Relaxed structures: I4/mcm Co2B(110) on Fm-3m TiN(100)

3 cells of Co2B(110) on 5 of TiN(100), with [001] along [001]; the film is strained by +1.5% and −0.3% in the plane and −0.7% along its normal. The learned potential PET-MAD placed the film on the substrate, for up to three pairs of terminations. DFT then relaxed up to 6 Å on each side of the interface, with the rest of the substrate held and the rest of the film rigid, and the same atoms of each slab alone.

The interface (24 B, 48 Co, 30 N and 30 Ti atoms), relaxed in r2SCAN+rVV10:
132
Lattice="2.9929 2.9929 0 -8.9787 5.9858 0 0 0 38.4" pbc="T T F"
N -2.991 2.993 6.547
N 0.001 2.993 6.547
N -8.977 5.985 6.547
N -5.984 5.985 6.547
N -2.992 5.985 6.547
Ti -1.496 1.494 6.73
Ti -4.489 4.487 6.73
Ti -1.496 4.487 6.73
Ti -7.482 7.48 6.73
Ti -4.489 7.48 6.73
N -1.497 1.495 8.711
Ti -2.995 2.991 8.731
Ti -0.002 2.991 8.731
Ti 2.991 2.991 8.731
N -4.49 4.488 8.711
N -1.497 4.488 8.711
Ti -5.988 5.984 8.731
Ti -2.995 5.984 8.731
N -7.482 7.48 8.711
N -4.49 7.48 8.711
Ti -1.499 1.496 10.811
Ti 1.494 1.496 10.811
N -2.993 2.992 10.84
N 0 2.992 10.84
N 2.992 2.992 10.84
Ti -4.492 4.489 10.811
Ti -1.499 4.489 10.811
N -5.986 5.984 10.84
N -2.993 5.984 10.84
Ti -4.492 7.482 10.811
Ti -2.987 2.985 12.94
N -4.502 4.499 12.883
N -1.501 4.491 12.924
Ti -6.02 6.017 12.944
Ti -3.006 5.996 12.931
N -4.511 7.502 12.928
Ti -0.019 0.018 12.965
N -1.505 1.502 12.971
N 1.479 1.512 12.972
Ti -0.005 2.995 12.975
Ti -4.51 4.507 14.947
Ti -1.509 4.5 15.02
N -3.017 6.007 14.998
Ti -4.535 7.524 15.027
Ti -1.505 1.502 15.145
N -3.01 3.006 15.075
N -6.021 6.018 15.076
N -0.022 0.019 15.171
Ti 1.458 1.53 15.157
N -0.028 3.018 15.158
N -4.522 4.518 16.96
Ti -3.028 6.018 17.024
N -1.534 1.531 17.202
N 1.458 1.53 17.242
N -1.575 4.564 17.202
Ti -5.927 5.925 17.224
N -4.485 7.474 17.18
Ti -3.109 3.104 17.259
Ti -0.104 3.093 17.324
Ti -5.962 8.951 17.417
Co -1.344 1.338 19.123
Co -2.187 5.175 19.113
Co -4.007 6.991 19.09
Co 1.08 1.907 19.153
Co -6.3 6.292 19.468
Co -2.953 2.948 19.551
Co -4.607 4.6 20.209
Co -0.578 3.564 20.317
Co -5.649 8.636 20.274
B -0.137 1.603 20.847
B 1.384 3.124 20.847
B -6.703 5.039 20.92
B -5.048 6.698 20.921
B -2.508 4.211 20.965
B -1.223 5.492 20.966
Co -3.134 6.121 21.42
Co -2.075 2.068 21.529
Co -7.153 7.146 21.515
Co -0.471 0.462 22.634
Co 0.219 2.768 22.638
Co -3.784 3.777 22.59
Co -5.467 5.459 22.598
Co -1.429 4.414 22.686
Co -4.809 7.795 22.664
Co -2.124 2.116 23.828
Co -3.127 6.112 23.806
Co -7.115 7.107 23.821
B -0.13 1.619 24.37
B 1.367 3.115 24.37
B -2.624 4.113 24.37
B -6.614 5.11 24.37
B -1.127 5.609 24.37
B -5.118 6.607 24.37
Co -0.629 3.614 24.933
Co -4.619 4.611 24.933
Co -5.617 8.602 24.933
Co -1.285 1.277 26.095
Co 1.025 1.96 26.095
Co -2.965 2.958 26.095
Co -2.282 5.268 26.095
Co -6.273 6.265 26.095
Co -3.963 6.948 26.095
Co -0.629 3.614 27.258
Co -4.619 4.611 27.258
Co -5.617 8.602 27.258
B -0.13 1.619 27.82
B 1.367 3.115 27.82
B -2.624 4.113 27.82
B -6.614 5.11 27.82
B -1.127 5.609 27.82
B -5.118 6.607 27.82
Co -2.125 2.117 28.383
Co -3.123 6.108 28.383
Co -7.113 7.106 28.383
Co -0.471 0.464 29.546
Co 0.212 2.773 29.546
Co -3.779 3.771 29.546
Co -1.469 4.454 29.546
Co -5.459 5.452 29.546
Co -4.776 7.762 29.546
Co -2.125 2.117 30.708
Co -3.123 6.108 30.708
Co -7.113 7.106 30.708
B -0.13 1.619 31.271
B 1.367 3.115 31.271
B -2.624 4.113 31.271
B -6.614 5.11 31.271
B -1.127 5.609 31.271
B -5.118 6.607 31.271
Co -0.629 3.614 31.834
Co -4.619 4.611 31.834
Co -5.617 8.602 31.834

The strained slab of I4/mcm Co2B(110) alone (24 B and 48 Co atoms), relaxed in r2SCAN+rVV10:
72
Lattice="2.9929 2.9929 0 -8.9787 5.9858 0 0 0 25.92" pbc="T T F"
Co -1.352 1.344 6.721
Co 0.991 1.992 6.715
Co -2.998 2.988 6.705
Co -2.336 5.32 6.695
Co -6.339 6.33 6.731
Co -3.984 6.967 6.735
Co -0.675 3.659 7.626
Co -4.655 4.646 7.627
Co -5.665 8.649 7.633
B -0.181 1.657 8.37
B 1.326 3.164 8.367
B -2.662 4.164 8.362
B -6.658 5.156 8.37
B -1.18 5.646 8.365
B -5.166 6.649 8.373
Co -2.176 2.167 8.935
Co -3.168 6.152 8.937
Co -7.162 7.153 8.939
Co -0.517 0.505 10.077
Co 0.165 2.821 10.073
Co -3.826 3.819 10.072
Co -1.516 4.498 10.077
Co -5.506 5.495 10.076
Co -4.826 7.811 10.075
Co -2.173 2.164 11.256
Co -3.171 6.155 11.257
Co -7.161 7.152 11.259
B -0.178 1.665 11.816
B 1.318 3.162 11.816
B -2.672 4.16 11.816
B -6.663 5.157 11.816
B -1.176 5.656 11.816
B -5.166 6.654 11.816
Co -0.677 3.661 12.379
Co -4.668 4.658 12.379
Co -5.665 8.649 12.379
Co -1.333 1.324 13.541
Co 0.977 2.007 13.541
Co -3.014 3.005 13.541
Co -2.331 5.314 13.541
Co -6.321 6.312 13.541
Co -4.011 6.995 13.541
Co -0.677 3.661 14.704
Co -4.668 4.658 14.704
Co -5.665 8.649 14.704
B -0.178 1.665 15.267
B 1.318 3.162 15.267
B -2.672 4.16 15.267
B -6.663 5.157 15.267
B -1.176 5.656 15.267
B -5.166 6.654 15.267
Co -2.174 2.164 15.829
Co -3.171 6.155 15.829
Co -7.162 7.152 15.829
Co -0.52 0.51 16.992
Co 0.163 2.82 16.992
Co -3.827 3.818 16.992
Co -1.517 4.501 16.992
Co -5.508 5.499 16.992
Co -4.825 7.808 16.992
Co -2.174 2.164 18.154
Co -3.171 6.155 18.154
Co -7.162 7.152 18.154
B -0.178 1.665 18.717
B 1.318 3.162 18.717
B -2.672 4.16 18.717
B -6.663 5.157 18.717
B -1.176 5.656 18.717
B -5.166 6.654 18.717
Co -0.677 3.661 19.28
Co -4.668 4.658 19.28
Co -5.665 8.649 19.28

The interface (24 B, 48 Co, 30 N and 30 Ti atoms), relaxed in r2SCAN+rVV10:
132
Lattice="2.9929 2.9929 0 -8.9787 5.9858 0 0 0 38.4" pbc="T T F"
N -2.991 2.993 6.546
N 0.001 2.993 6.546
N -8.977 5.985 6.546
N -5.984 5.985 6.546
N -2.992 5.985 6.546
Ti -1.496 1.494 6.728
Ti -4.489 4.487 6.728
Ti -1.496 4.487 6.728
Ti -7.482 7.48 6.728
Ti -4.489 7.48 6.728
N -1.497 1.495 8.709
Ti -2.995 2.991 8.729
Ti -0.002 2.991 8.729
Ti 2.991 2.991 8.729
N -4.49 4.488 8.709
N -1.497 4.488 8.709
Ti -5.988 5.984 8.729
Ti -2.995 5.984 8.729
N -7.482 7.48 8.709
N -4.49 7.48 8.709
Ti -1.499 1.496 10.809
Ti 1.494 1.496 10.809
N -2.993 2.992 10.839
N 0 2.992 10.839
N 2.992 2.992 10.839
Ti -4.492 4.489 10.809
Ti -1.499 4.489 10.809
N -5.986 5.984 10.839
N -2.993 5.984 10.839
Ti -4.492 7.482 10.809
N -1.492 1.49 12.931
Ti -2.985 2.984 12.929
Ti 0.008 2.982 12.935
N -4.496 4.494 12.91
N -1.492 4.483 12.899
Ti -5.999 5.997 12.947
Ti -3.006 5.997 12.954
N -7.482 7.48 12.979
N -4.496 7.487 12.956
Ti -5.98 8.971 12.986
N -2.987 2.986 15.034
Ti -4.517 4.516 15.013
Ti -1.47 4.461 14.993
Ti -1.483 1.484 15.081
N 0.006 2.986 15.093
N -5.99 5.989 15.131
N -2.995 5.987 15.053
Ti -4.493 7.483 15.108
Ti 1.496 1.497 15.157
N -5.981 8.972 15.162
N -4.48 4.479 17.02
N -1.505 4.497 17.018
N -1.488 1.488 17.095
Ti -2.934 5.925 17.124
N 1.486 1.506 17.21
Ti -3.031 3.03 17.177
Ti -0.05 0.05 17.288
N -4.446 7.438 17.268
Ti -0.099 3.094 17.51
Ti -5.925 5.922 17.561
Co 1.357 1.638 19.087
Co -3.794 6.789 19.16
Co -2.611 2.613 19.346
B -4.697 3.134 19.676
B -3.132 4.7 19.674
B -0.577 2.215 19.783
B 0.78 3.573 19.78
B -7.092 5.753 19.808
B -5.751 7.094 19.811
Co -0.173 0.175 20.303
Co -1.177 4.172 20.316
Co -5.118 5.12 20.286
Co -2.831 5.825 21.445
Co -1.802 1.806 21.514
Co 0.498 2.498 21.503
Co -3.51 3.511 21.473
Co -6.816 6.819 21.518
Co -4.509 7.504 21.469
Co -1.17 4.167 22.636
Co -5.149 5.151 22.63
Co -0.165 0.169 22.652
B -0.659 2.17 23.221
B -4.666 3.16 23.202
B 0.827 3.656 23.221
B -3.157 4.669 23.202
B -7.154 5.648 23.21
B -5.645 7.157 23.21
Co 1.33 1.666 23.807
Co -2.665 2.669 23.778
Co -3.657 6.653 23.778
Co -1.007 1.01 24.946
Co -0.324 3.32 24.946
Co -4.315 4.318 24.946
Co -2.005 5.001 24.946
Co -5.995 5.998 24.946
Co -5.312 8.308 24.946
Co 1.33 1.667 26.108
Co -2.661 2.664 26.108
Co -3.658 6.655 26.108
B -0.665 2.165 26.671
B -4.656 3.163 26.671
B 0.831 3.662 26.671
B -3.16 4.659 26.671
B -7.15 5.657 26.671
B -5.654 7.154 26.671
Co -0.167 0.17 27.234
Co -1.164 4.161 27.234
Co -5.155 5.158 27.234
Co -1.821 1.824 28.396
Co 0.489 2.507 28.396
Co -3.501 3.504 28.396
Co -2.818 5.814 28.396
Co -6.809 6.812 28.396
Co -4.499 7.495 28.396
Co -0.167 0.17 29.559
Co -1.164 4.161 29.559
Co -5.155 5.158 29.559
B -0.665 2.165 30.122
B -4.656 3.163 30.122
B 0.831 3.662 30.122
B -3.16 4.659 30.122
B -7.15 5.657 30.122
B -5.654 7.154 30.122
Co 1.33 1.667 30.684
Co -2.661 2.664 30.684
Co -3.658 6.655 30.684
Co -1.007 1.01 31.847
Co -0.324 3.32 31.847
Co -4.315 4.318 31.847
Co -2.005 5.001 31.847
Co -5.995 5.998 31.847
Co -5.312 8.308 31.847

The strained slab of I4/mcm Co2B(110) alone (24 B and 48 Co atoms), relaxed in r2SCAN+rVV10:
72
Lattice="2.9929 2.9929 0 -8.9787 5.9858 0 0 0 25.92" pbc="T T F"
Co 1.345 1.676 6.686
Co -2.646 2.674 6.687
Co -3.643 6.664 6.687
B -0.657 2.172 7.205
B -4.648 3.169 7.205
B 0.829 3.664 7.208
B -3.162 4.661 7.209
B -7.153 5.659 7.209
B -5.645 7.16 7.205
Co -0.165 0.177 7.719
Co -1.162 4.167 7.72
Co -5.153 5.165 7.72
Co -1.818 1.824 8.922
Co 0.49 2.509 8.924
Co -3.501 3.506 8.924
Co -2.816 5.814 8.923
Co -6.806 6.812 8.922
Co -4.498 7.497 8.924
Co -0.169 0.167 10.065
Co -1.167 4.158 10.066
Co -5.158 5.155 10.066
B -0.668 2.163 10.652
B -4.659 3.161 10.652
B 0.83 3.66 10.653
B -3.161 4.658 10.653
B -7.152 5.655 10.652
B -5.656 7.152 10.652
Co 1.327 1.664 11.209
Co -2.663 2.662 11.21
Co -3.661 6.652 11.21
Co -1.006 1.011 12.379
Co -0.323 3.321 12.379
Co -4.314 4.319 12.379
Co -2.004 5.002 12.379
Co -5.994 5.999 12.379
Co -5.311 8.309 12.379
Co 1.331 1.667 13.541
Co -2.66 2.665 13.541
Co -3.657 6.656 13.541
B -0.664 2.166 14.104
B -4.655 3.164 14.104
B 0.832 3.663 14.104
B -3.159 4.66 14.104
B -7.149 5.658 14.104
B -5.653 7.154 14.104
Co -0.166 0.171 14.667
Co -1.163 4.161 14.667
Co -5.154 5.159 14.667
Co -1.819 1.825 15.829
Co 0.49 2.508 15.829
Co -3.5 3.505 15.829
Co -2.817 5.815 15.829
Co -6.808 6.813 15.829
Co -4.498 7.496 15.829
Co -0.166 0.171 16.992
Co -1.163 4.161 16.992
Co -5.154 5.159 16.992
B -0.664 2.166 17.555
B -4.655 3.164 17.555
B 0.832 3.663 17.555
B -3.159 4.66 17.555
B -7.149 5.658 17.555
B -5.653 7.154 17.555
Co 1.331 1.667 18.117
Co -2.66 2.665 18.117
Co -3.658 6.656 18.117
Co -1.006 1.011 19.28
Co -0.323 3.321 19.28
Co -4.314 4.319 19.28
Co -2.004 5.002 19.28
Co -5.994 5.999 19.28
Co -5.311 8.309 19.28
